Relaxed surfaces of Ca2TiO4 (I4/mmm)

Miller indices refer to the conventional cell with roughly a = 3.9 Å, c = 12.0 Å. A slab's termination, or an adsorbate's site, needn't be the most stable one. Unless it was free, the lattice is the bulk crystal's, which may come from another functional.

A (110) slab (8 Ca, 16 O and 4 Ti atoms), relaxed in r2SCAN with the first 12 atoms held:
28
Lattice="5.3988 0 0 -2.6994 5.9434 0 0 0 25.8175" pbc="T T F"
Ti 2.699 0 11.559
Ca 0 1.737 11.559
O 2.699 1.969 11.559
O 0 3.974 11.559
Ca 2.699 4.206 11.559
O 1.35 0 12.909
O 4.049 0 12.909
Ti 0 0 14.258
Ca 2.699 1.737 14.258
O 0 1.969 14.258
O 2.699 3.974 14.258
Ca 0 4.206 14.258
O 3.628 0 7.88
Ti 5.145 0 8.815
O 0.203 1.877 8.841
O 2.903 4.066 8.841
Ca 2.57 1.794 8.96
Ca -0.129 4.15 8.96
O 1.579 0 10.057
O 4.29 0 10.412
O 1.59 0 15.405
O 4.279 0 15.761
Ca -0.129 1.794 16.857
Ca 2.57 4.15 16.857
Ti 2.446 0 17.003
O 2.903 1.877 16.976
O 0.203 4.066 16.976
O 0.929 0 17.938

A (110) slab (8 Ca, 16 O and 4 Ti atoms), relaxed in r2SCAN with the first 14 atoms held:
28
Lattice="5.3988 0 0 -2.6994 5.9434 0 0 0 24.4678" pbc="T T F"
O 1.35 0 10.209
O 4.049 0 10.209
Ti 2.699 0 11.559
Ca 0 1.737 11.559
O 2.699 1.969 11.559
O 0 3.974 11.559
Ca 2.699 4.206 11.559
O 1.35 0 12.909
O 4.049 0 12.909
Ti 0 0 14.258
Ca 2.699 1.737 14.258
O 0 1.969 14.258
O 2.699 3.974 14.258
Ca 0 4.206 14.258
O 1.455 0 7.608
O 3.943 0 7.608
Ti 0 0 8.66
Ca 2.699 1.703 8.803
Ca 0 4.241 8.803
O 0 1.981 9.113
O 2.699 3.963 9.113
O 1.247 0 15.826
O 4.152 0 15.826
Ca 0 1.842 16.727
Ca 2.699 4.101 16.727
Ti 2.699 0 16.914
O 2.699 1.917 16.892
O 0 4.026 16.892

A (101) slab (16 Ca, 32 O and 8 Ti atoms), relaxed in r2SCAN with the first 22 atoms held:
56
Lattice="6.5277 0 0 2.2325 7.3013 0 0 0 29.5586" pbc="T T F"
O 3.618 0.89 12.36
O 4.735 4.54 12.36
Ti 5.411 0.341 12.962
O 5.97 2.167 12.962
Ti 6.528 3.992 12.962
O 7.086 5.817 12.962
O 1.793 3.444 13.564
O 2.909 7.094 13.564
Ca 3.83 2.821 14.248
Ca 4.946 6.472 14.248
O 4.853 0.512 14.779
O 5.97 4.163 14.779
Ca 6.993 1.854 15.311
Ca 8.109 5.504 15.311
O 2.502 1.231 15.995
O 3.618 4.882 15.995
Ti 4.295 0.683 16.597
O 4.853 2.508 16.597
Ti 5.411 4.333 16.597
O 5.97 6.159 16.597
O 6.088 0.134 17.199
O 7.204 3.785 17.199
O 3.013 7.001 7.567
Ca 2.504 0.993 8.336
Ca 3.809 5.017 8.43
O 4.58 0.499 8.932
Ti 6.359 0.011 9.08
O 2.881 3.067 9.135
O 5.799 4.256 9.096
O 7.036 1.83 9.331
Ti 7.524 3.678 9.436
O 1.729 5.436 9.416
O 4.044 6.778 10.051
Ca 4.868 2.365 10.427
Ca 6.096 6.2 10.665
O 5.971 0.176 11.158
O 7.392 3.707 11.221
Ca 1.471 1.348 11.721
Ca 2.711 5.352 11.725
Ca 2.824 3.327 17.838
Ca 3.817 6.624 17.834
O 3.431 0.967 18.338
O 4.852 4.499 18.4
Ca 6.959 5.776 18.893
Ca 5.955 2.31 19.131
O 2.484 5.198 19.508
Ti 3.298 0.996 20.122
O 4.798 6.54 20.143
O 3.787 2.845 20.228
O 1.414 1.607 20.424
O 5.023 0.419 20.462
Ti 4.464 4.664 20.478
O 6.243 4.176 20.626
Ca 2.719 6.959 21.129
Ca 1.791 3.682 21.223
O 3.514 4.975 21.992

A (001) slab (12 Ca, 24 O and 6 Ti atoms), relaxed in r2SCAN:
42
Lattice="3.8175 0 0 0 7.635 0 0 0 30.8452" pbc="T T F"
O 3.813 3.924 7.508
O 3.813 7.173 7.452
Ca 1.904 2.316 7.732
Ca 1.904 5.699 7.705
O 3.813 1.887 9.122
Ti 3.813 0.021 9.225
O 1.904 7.61 9.357
O 1.904 3.803 9.474
Ti 3.813 3.855 9.579
O 3.813 5.699 9.708
Ca 1.904 1.803 11.215
Ca 1.904 6.042 11.174
O 3.813 0.121 11.367
O 3.813 3.438 11.422
O 1.904 5.996 13.4
O 1.904 1.758 13.475
Ca 3.813 0.039 13.629
Ca 3.813 3.551 13.667
O 1.904 3.801 15.164
Ti 1.904 5.667 15.281
O 3.812 5.708 15.348
O 3.812 1.89 15.447
Ti 1.904 1.85 15.513
O 1.904 7.618 15.63
Ca 3.812 7.368 17.127
Ca 3.812 3.856 17.165
O 1.903 5.576 17.319
O 1.903 2.179 17.394
O 3.811 3.939 19.426
O 3.812 7.256 19.372
Ca 1.902 2.224 19.62
Ca 1.904 5.619 19.579
O 3.811 1.882 21.086
Ti 3.811 0.036 21.215
O 1.903 7.621 21.32
O 1.902 3.793 21.436
Ti 3.811 3.838 21.568
O 3.81 5.704 21.672
Ca 1.904 1.88 23.088
Ca 1.903 6.132 23.062
O 3.814 0.106 23.287
O 3.81 3.356 23.341

A (211) slab (28 Ca, 56 O and 14 Ti atoms), relaxed in r2SCAN with the first 36 atoms held:
98
Lattice="8.471 0 0 3.5717 12.1012 0 0 0 26.8493" pbc="T T F"
O 7.949 2.927 11.455
O 5.5 8.978 11.455
Ti 0.86 1.553 11.735
O 3.871 4.578 11.735
Ti 6.882 7.603 11.735
O 9.892 10.628 11.735
O 2.242 0.178 12.015
O 8.263 6.228 12.015
Ca 9.833 4.666 12.333
Ca 7.383 10.717 12.333
O 8.041 0.428 12.58
O 5.591 6.479 12.58
Ca 3.8 2.24 12.827
Ca 9.821 8.291 12.827
O 5.369 0.678 13.145
O 2.919 6.729 13.145
O 1.29 2.329 13.425
Ti 4.301 5.354 13.425
O 7.312 8.379 13.425
Ti 10.322 11.405 13.425
O 5.683 3.979 13.705
O 3.233 10.03 13.705
Ca 7.252 2.417 14.023
Ca 4.802 8.468 14.023
O 3.011 4.23 14.27
O 9.032 10.28 14.27
Ca 7.24 6.042 14.517
Ca 4.791 12.092 14.517
O 8.81 4.48 14.835
O 6.36 10.531 14.835
O 7.181 0.08 15.115
Ti 1.72 3.105 15.115
O 4.731 6.13 15.115
Ti 7.742 9.156 15.115
O 3.102 1.73 15.394
O 9.123 7.781 15.394
O 1.245 1.146 7.672
O 5.121 7.642 7.805
O 7.081 4.769 7.941
Ca 5.519 2.987 8.15
Ca 3.184 8.994 8.168
Ti 8.467 0.161 8.421
O 7.166 1.577 8.42
O 3.222 2.927 8.372
Ti 5.916 6.123 8.426
O 8.829 8.81 8.46
Ca 8.962 3.169 8.604
O 4.675 10.592 8.662
Ca 6.463 9.254 9.034
O 10.577 10.949 8.958
O 4.654 5.151 9.24
Ca 2.813 0.749 9.43
Ca 9.07 6.907 9.744
Ti 9.267 9.959 9.815
Ti 3.29 3.829 9.92
O 1.839 5.036 9.858
O 6.669 6.851 9.909
O 7.824 11.135 9.851
O 0.401 0.592 10.147
O 10.932 8.401 10.25
O 4.976 2.585 10.38
Ca 6.436 0.92 10.68
O 2.19 2.587 10.847
Ca 3.9 6.872 10.886
O 8.216 8.726 11.015
Ca 3.836 10.509 11.144
Ca 6.259 4.372 11.327
Ca 4.793 0.286 15.522
Ca 2.317 6.25 15.706
O 6.407 8.033 15.835
O 8.861 2.071 16.002
Ca 10.724 9.887 15.964
Ca 4.616 3.737 16.169
O 6.076 2.072 16.47
O 3.691 8.358 16.599
O 2.18 4.065 16.702
Ti 7.761 0.829 16.929
O 7.954 9.908 16.94
O 6.799 5.623 16.999
Ti 5.356 6.8 17.035
O 4.314 11.723 16.991
Ca 5.554 9.852 17.105
Ca 8.239 3.909 17.419
O 9.97 11.607 17.609
Ca 8.161 7.505 17.815
O 4.047 5.81 17.891
Ca 2.089 1.489 18.246
O 9.948 6.167 18.187
O 3.885 3.08 18.429
Ti 2.584 4.496 18.428
O 5.795 7.949 18.389
Ti 8.707 10.636 18.424
O 7.83 1.73 18.477
Ca 5.532 1.67 18.699
Ca 2.969 7.765 18.682
O 7.543 11.989 18.909
O 9.502 9.117 19.044
O 1.335 3.511 19.177
